Relaxed structures: P63/mmc CuAlO2(11-20) on R-3m RbTbSe2(10-14)

2 cells of CuAlO2(11-20) on 3 of RbTbSe2(10-14), with [1-100] along [3-2-1-1]; the film is strained by +4.0% and +1.7% in the plane and −1.3% along its normal. The learned potential PET-MAD placed the film on the substrate, for up to three pairs of terminations. DFT then relaxed up to 6 Å on each side of the interface, with the rest of the substrate held and the rest of the film rigid, and the same atoms of each slab alone.

The interface (52 Al, 52 Cu, 104 O, 18 Rb, 36 Se and 18 Tb atoms), relaxed in r2SCAN+rVV10:
280
Lattice="4.2151 9.2788 0 -8.4301 9.2788 0 0 0 48" pbc="T T F"
Se 0.002 2.417 6.519
Rb -6.317 8.933 6.512
Rb -2.102 8.933 6.512
Rb 2.113 8.933 6.512
Se -4.213 11.696 6.519
Se 0.002 11.696 6.519
Tb -2.109 4.225 6.999
Se -4.215 6.226 6.964
Se 0 6.226 6.964
Tb -6.324 13.504 6.999
Tb -2.109 13.504 6.999
Se -4.215 15.505 6.964
Rb 0.001 1.586 9.828
Se -2.108 4.298 9.755
Tb -4.217 6.304 9.845
Tb -0.002 6.304 9.845
Rb -4.214 10.864 9.828
Rb 0.001 10.864 9.828
Se -6.323 13.577 9.755
Se -2.108 13.577 9.755
Tb -4.217 15.583 9.845
Se -6.324 8.229 10.055
Se -2.109 8.229 10.055
Se 2.106 8.229 10.055
Se -4.215 6.204 12.751
Se 0 6.204 12.751
Se -4.215 15.482 12.751
Rb -2.107 3.535 12.966
Tb -6.323 8.174 12.966
Tb -2.108 8.174 12.966
Tb 2.107 8.174 12.966
Rb -6.323 12.813 12.966
Rb -2.108 12.813 12.966
Se 0 0.866 13.182
Se -4.215 10.145 13.182
Se 0 10.145 13.182
Se -6.323 8.118 15.859
Se -2.107 8.118 15.859
Se 2.107 8.118 15.859
Tb 0 0.81 16.074
Rb -4.215 5.449 16.074
Rb 0 5.449 16.074
Tb -4.215 10.089 16.074
Tb 0 10.089 16.074
Rb -4.215 14.728 16.074
Se -2.107 2.78 16.289
Se -6.323 12.059 16.289
Se -2.107 12.059 16.289
Se 0.028 0.772 18.917
Se -4.249 9.995 18.926
Se 0.005 10.012 18.925
Rb -6.36 7.288 19.131
Tb -2.076 2.727 19.176
Rb -2.169 7.298 19.199
Rb 2.193 7.343 19.211
Tb -6.292 12.013 19.203
Tb -2.166 11.964 19.206
Se 0.046 4.733 19.408
Se -0.047 13.873 19.399
Se -4.22 13.916 19.529
Se -1.926 2.66 22.016
Rb -0.028 9.205 21.993
Rb -4.329 9.123 22.089
Rb -8.352 9.29 22.09
Se -2.24 11.762 22.163
Se -6.325 11.895 22.224
Tb 0.027 4.816 22.29
Tb -0.04 13.553 22.27
Se -2.147 15.894 22.39
Se -2.424 6.299 22.537
Se 2.149 6.685 22.619
Tb -4.217 13.917 22.622
O -0.433 5.494 24.616
O 0.522 13.012 24.572
O -5.357 13.38 24.641
Al -2.133 4.742 24.696
O -1.369 8.335 24.689
O -7.642 8.759 24.725
O -4.912 9.76 24.701
O 1.509 10.235 24.68
Al -5.284 11.537 24.749
O -2.97 14.311 24.678
Al -3.04 16.228 24.708
Cu 1.351 4.894 24.844
Cu -3.139 9.054 24.888
Cu 3.257 9.488 24.902
Cu -1.229 13.653 24.883
Al 0.082 9.27 25.019
Al -6.292 9.256 25.937
Al 1.091 11.62 25.929
O -1.58 3.44 25.956
O -2.566 5.896 26.034
Al -0.961 6.942 25.951
O -6.037 7.321 26.04
O -6.533 11.194 26.036
Al -4.163 13.879 26.019
O -4.349 15.816 26.043
Cu 0.169 2.691 26.051
Cu -4.303 6.625 26.107
Cu 2.373 7.292 26.132
O -0.505 10.53 26.149
O -3.976 11.942 26.068
O 0.634 8.016 26.164
Cu -2.257 11.212 26.168
Al -2.052 4.633 27.445
O -0.465 5.762 27.425
O -5.044 9.637 27.447
O 0.572 12.784 27.418
O -5.41 13.522 27.447
Cu 1.28 5.005 27.46
O -1.526 8.132 27.459
O -7.51 8.881 27.455
Cu -3.288 8.881 27.479
Cu 3.392 9.656 27.481
O 1.64 10.42 27.454
Al -5.226 11.563 27.469
Cu -1.177 13.521 27.484
O -2.919 14.266 27.459
Al -3.113 16.228 27.458
Al 0.058 9.273 27.563
Cu 0.228 2.699 28.846
O -1.512 3.459 28.832
O -2.598 5.796 28.843
Al -1.01 6.94 28.839
Al -6.274 9.259 28.834
Al 1.114 11.596 28.835
Al -4.165 13.902 28.848
Cu -4.342 6.551 28.858
O -6.082 7.301 28.854
Cu 2.348 7.34 28.875
O 0.601 8.085 28.889
O -0.495 10.452 28.887
O -6.465 11.222 28.854
Cu -2.246 11.19 28.885
O -3.982 11.948 28.859
O -4.349 15.854 28.854
Al -2.057 4.623 30.254
Cu 1.285 5.023 30.255
O -0.461 5.766 30.254
O -1.546 8.123 30.253
O -7.51 8.911 30.254
Cu -3.29 8.87 30.255
Al 0.051 9.263 30.254
O -5.031 9.623 30.254
Cu 3.392 9.662 30.255
O 1.647 10.406 30.254
Al -5.218 11.585 30.253
O 0.562 12.762 30.253
Cu -1.183 13.509 30.255
O -5.402 13.551 30.254
O -2.923 14.262 30.254
Al -3.11 16.225 30.253
Cu 0.231 2.703 31.653
O -1.514 3.446 31.652
O -2.6 5.803 31.652
Cu -4.344 6.55 31.654
Al -1.003 6.943 31.652
O -6.085 7.303 31.653
Cu 2.339 7.342 31.653
O 0.593 8.086 31.652
Al -6.271 9.265 31.652
O -0.492 10.442 31.652
O -6.456 11.231 31.653
Cu -2.236 11.19 31.654
Al 1.105 11.582 31.652
O -3.977 11.943 31.653
Al -4.164 13.905 31.652
O -4.349 15.871 31.653
Al -2.057 4.623 33.051
Cu 1.285 5.023 33.052
O -0.461 5.766 33.051
O -1.546 8.123 33.05
O -7.51 8.911 33.051
Cu -3.29 8.87 33.052
Al 0.051 9.263 33.051
O -5.031 9.623 33.051
Cu 3.392 9.662 33.052
O 1.647 10.406 33.051
Al -5.218 11.585 33.05
O 0.562 12.762 33.05
Cu -1.183 13.509 33.052
O -5.402 13.551 33.051
O -2.923 14.262 33.051
Al -3.11 16.225 33.05
O -1.514 3.446 34.449
O -2.6 5.803 34.449
Al -1.003 6.943 34.449
O -6.085 7.303 34.45
O 0.593 8.086 34.449
Al -6.271 9.265 34.449
O -0.492 10.442 34.449
O -6.456 11.231 34.45
Al 1.105 11.582 34.449
O -3.977 11.943 34.45
Al -4.164 13.905 34.449
O -4.349 15.871 34.45
Cu 0.231 2.703 34.45
Cu -4.344 6.55 34.451
Cu 2.339 7.342 34.45
Cu -2.236 11.19 34.451
Al -2.057 4.623 35.848
Cu 1.285 5.023 35.849
O -0.461 5.766 35.848
O -1.546 8.123 35.847
O -7.51 8.911 35.848
Cu -3.29 8.87 35.849
Al 0.051 9.263 35.848
O -5.031 9.623 35.848
Cu 3.392 9.662 35.849
O 1.647 10.406 35.848
Al -5.218 11.585 35.847
O 0.562 12.762 35.847
Cu -1.183 13.509 35.849
O -5.402 13.551 35.848
O -2.923 14.262 35.848
Al -3.11 16.225 35.847
Cu 0.231 2.7 37.239
O -1.511 3.45 37.24
O -2.602 5.799 37.239
Cu -4.344 6.551 37.239
O -6.081 7.311 37.239
Cu 2.338 7.339 37.239
O 0.597 8.089 37.24
O -0.495 10.438 37.239
O -6.461 11.22 37.24
Cu -2.236 11.19 37.239
O -3.973 11.95 37.239
O -4.354 15.859 37.24
Al -1.004 6.944 37.275
Al -6.272 9.265 37.276
Al 1.103 11.583 37.275
Al -4.164 13.905 37.276
Al -2.059 4.624 38.597
Al 0.049 9.263 38.597
Al -5.218 11.584 38.596
Al -3.111 16.223 38.596
Cu 1.274 4.998 38.664
O -0.475 5.759 38.67
O -1.532 8.128 38.67
O -7.514 8.877 38.672
Cu -3.28 8.892 38.664
Cu 3.381 9.638 38.664
O -5.029 9.651 38.67
O 1.632 10.398 38.67
O 0.575 12.767 38.67
O -5.406 13.517 38.672
Cu -1.172 13.531 38.664
O -2.921 14.29 38.67
Cu 0.213 2.664 39.969
O -1.516 3.374 40.034
O -2.6 5.871 40.035
Cu -4.33 6.581 39.971
Cu 2.321 7.304 39.969
O -6.028 7.361 40.037
O 0.591 8.014 40.034
O -0.493 10.51 40.035
O -6.517 11.165 40.037
Cu -2.222 11.22 39.971
O -3.92 12.001 40.037
O -4.41 15.804 40.037
Al -1.004 6.942 40.195
Al -6.273 9.263 40.199
Al 1.103 11.581 40.195
Al -4.165 13.902 40.199
Al -2.057 4.622 41.231
Al 0.05 9.261 41.231
Al -5.219 11.583 41.23
Al -3.111 16.222 41.23
Cu 1.175 4.784 41.397
Cu -3.18 9.106 41.396
Cu 3.283 9.424 41.397
Cu -1.072 13.745 41.396
O -0.561 5.556 41.478
O -1.448 8.327 41.476
O -7.614 8.682 41.478
O -4.931 9.844 41.478
O 1.547 10.196 41.478
O 0.659 12.967 41.476
O -5.507 13.322 41.478
O -2.824 14.483 41.478

The strained slab of P63/mmc CuAlO2(11-20) alone (52 Al, 52 Cu and 104 O atoms), relaxed in r2SCAN+rVV10:
208
Lattice="4.2151 9.2788 0 -8.4301 9.2788 0 0 0 30.24" pbc="T T F"
O -0.564 5.564 6.697
O -1.445 8.333 6.697
O -7.611 8.687 6.695
O -4.935 9.851 6.695
O 1.544 10.203 6.697
O 0.663 12.973 6.697
O -5.503 13.327 6.695
O -2.827 14.491 6.695
Cu 1.178 4.798 6.788
Cu -3.186 9.101 6.788
Cu 3.285 9.437 6.788
Cu -1.078 13.74 6.788
Al -2.058 4.629 6.948
Al 0.049 9.268 6.948
Al -5.219 11.589 6.948
Al -3.112 16.228 6.948
Al -1.005 6.949 7.982
Al -6.273 9.269 7.979
Al 1.103 11.588 7.982
Al -4.165 13.909 7.978
O -1.517 3.385 8.147
O -2.6 5.873 8.147
O -6.032 7.366 8.144
O 0.591 8.024 8.147
O -0.492 10.513 8.147
O -6.514 11.173 8.145
O -3.925 12.005 8.144
O -4.406 15.813 8.145
Cu 0.214 2.673 8.219
Cu -4.331 6.585 8.219
Cu 2.322 7.312 8.219
Cu -2.223 11.225 8.219
Cu 1.274 5.005 9.507
O -0.474 5.764 9.503
O -1.534 8.133 9.502
O -7.516 8.885 9.502
Cu -3.282 8.894 9.507
Cu 3.381 9.644 9.507
O -5.03 9.655 9.502
O 1.633 10.404 9.503
O 0.573 12.773 9.502
O -5.408 13.525 9.502
Cu -1.174 13.534 9.507
O -2.922 14.294 9.502
Al -2.058 4.629 9.575
Al 0.049 9.268 9.574
Al -5.218 11.59 9.574
Al -3.111 16.229 9.574
Cu 0.23 2.705 10.943
O -1.514 3.453 10.932
O -2.602 5.805 10.932
Cu -4.345 6.555 10.944
Al -1.005 6.949 10.898
O -6.083 7.317 10.932
Cu 2.337 7.345 10.943
O 0.594 8.092 10.932
Al -6.272 9.27 10.897
O -0.494 10.445 10.932
O -6.462 11.224 10.932
Cu -2.237 11.194 10.944
Al 1.103 11.588 10.898
O -3.975 11.957 10.932
Al -4.165 13.91 10.897
O -4.354 15.863 10.932
Al -2.058 4.628 12.323
Cu 1.284 5.027 12.324
O -0.462 5.771 12.323
O -1.547 8.127 12.322
O -7.511 8.916 12.323
Cu -3.291 8.875 12.324
Al 0.05 9.267 12.323
O -5.032 9.628 12.323
Cu 3.391 9.667 12.324
O 1.646 10.41 12.323
Al -5.219 11.59 12.322
O 0.561 12.767 12.322
Cu -1.184 13.514 12.324
O -5.404 13.556 12.323
O -2.924 14.267 12.323
Al -3.111 16.229 12.322
Cu 0.23 2.708 13.722
O -1.515 3.451 13.721
O -2.601 5.808 13.721
Cu -4.345 6.555 13.723
Al -1.004 6.948 13.721
O -6.085 7.308 13.722
Cu 2.337 7.347 13.722
O 0.592 8.091 13.721
Al -6.273 9.27 13.721
O -0.493 10.447 13.721
O -6.457 11.236 13.722
Cu -2.237 11.194 13.723
Al 1.104 11.587 13.721
O -3.978 11.947 13.722
Al -4.165 13.91 13.721
O -4.35 15.875 13.722
Al -2.058 4.628 15.12
Cu 1.284 5.027 15.121
O -0.462 5.771 15.12
O -1.547 8.127 15.119
O -7.511 8.916 15.12
Cu -3.291 8.875 15.121
Al 0.05 9.267 15.12
O -5.032 9.628 15.12
Cu 3.391 9.667 15.121
O 1.646 10.41 15.12
Al -5.219 11.59 15.119
O 0.561 12.767 15.119
Cu -1.184 13.514 15.121
O -5.404 13.556 15.12
O -2.924 14.267 15.12
Al -3.111 16.229 15.119
Cu 0.23 2.708 16.519
O -1.515 3.451 16.518
O -2.601 5.808 16.518
Cu -4.345 6.555 16.52
Al -1.004 6.948 16.518
O -6.085 7.308 16.518
Cu 2.337 7.347 16.519
O 0.592 8.091 16.518
Al -6.273 9.27 16.518
O -0.493 10.447 16.518
O -6.457 11.236 16.519
Cu -2.237 11.194 16.52
Al 1.104 11.587 16.518
O -3.978 11.947 16.518
Al -4.165 13.91 16.518
O -4.35 15.875 16.519
Al -2.058 4.628 17.917
Cu 1.284 5.027 17.918
O -0.462 5.771 17.917
O -1.547 8.127 17.916
O -7.511 8.916 17.917
Cu -3.291 8.875 17.918
Al 0.05 9.267 17.917
O -5.032 9.628 17.917
Cu 3.391 9.667 17.918
O 1.646 10.41 17.917
Al -5.219 11.59 17.916
O 0.561 12.767 17.916
Cu -1.184 13.514 17.918
O -5.404 13.556 17.917
O -2.924 14.267 17.917
Al -3.111 16.229 17.916
Cu 0.23 2.705 19.308
O -1.512 3.455 19.309
O -2.603 5.803 19.308
Cu -4.345 6.555 19.308
Al -1.005 6.949 19.344
O -6.082 7.315 19.308
Cu 2.337 7.344 19.308
O 0.596 8.094 19.309
Al -6.273 9.27 19.345
O -0.496 10.443 19.308
O -6.462 11.225 19.309
Cu -2.237 11.195 19.308
Al 1.102 11.588 19.344
O -3.974 11.955 19.308
Al -4.165 13.909 19.345
O -4.354 15.864 19.309
Al -2.06 4.629 20.666
Cu 1.273 5.003 20.733
O -0.476 5.764 20.739
O -1.533 8.133 20.739
O -7.515 8.882 20.741
Cu -3.281 8.896 20.733
Al 0.048 9.268 20.666
Cu 3.38 9.643 20.733
O -5.03 9.656 20.739
O 1.631 10.403 20.739
Al -5.219 11.589 20.665
O 0.574 12.772 20.739
O -5.407 13.522 20.741
Cu -1.173 13.536 20.733
O -2.922 14.295 20.739
Al -3.112 16.228 20.665
Cu 0.212 2.669 22.038
Cu -4.331 6.585 22.04
Cu 2.32 7.309 22.038
Cu -2.223 11.225 22.04
O -1.517 3.379 22.103
O -2.601 5.876 22.103
O -6.029 7.366 22.106
O 0.59 8.018 22.103
O -0.494 10.515 22.103
O -6.518 11.169 22.106
O -3.921 12.006 22.106
O -4.411 15.809 22.106
Al -1.005 6.947 22.264
Al -6.274 9.268 22.268
Al 1.102 11.586 22.264
Al -4.167 13.907 22.268
Al -2.058 4.626 23.3
Al 0.049 9.266 23.3
Al -5.22 11.588 23.299
Al -3.112 16.227 23.299
Cu 1.174 4.789 23.466
O -0.561 5.561 23.547
O -1.449 8.332 23.545
O -7.615 8.687 23.547
Cu -3.181 9.111 23.465
Cu 3.281 9.429 23.466
O -4.932 9.848 23.547
O 1.546 10.201 23.547
O 0.659 12.972 23.545
O -5.508 13.327 23.547
Cu -1.073 13.75 23.465
O -2.824 14.488 23.547
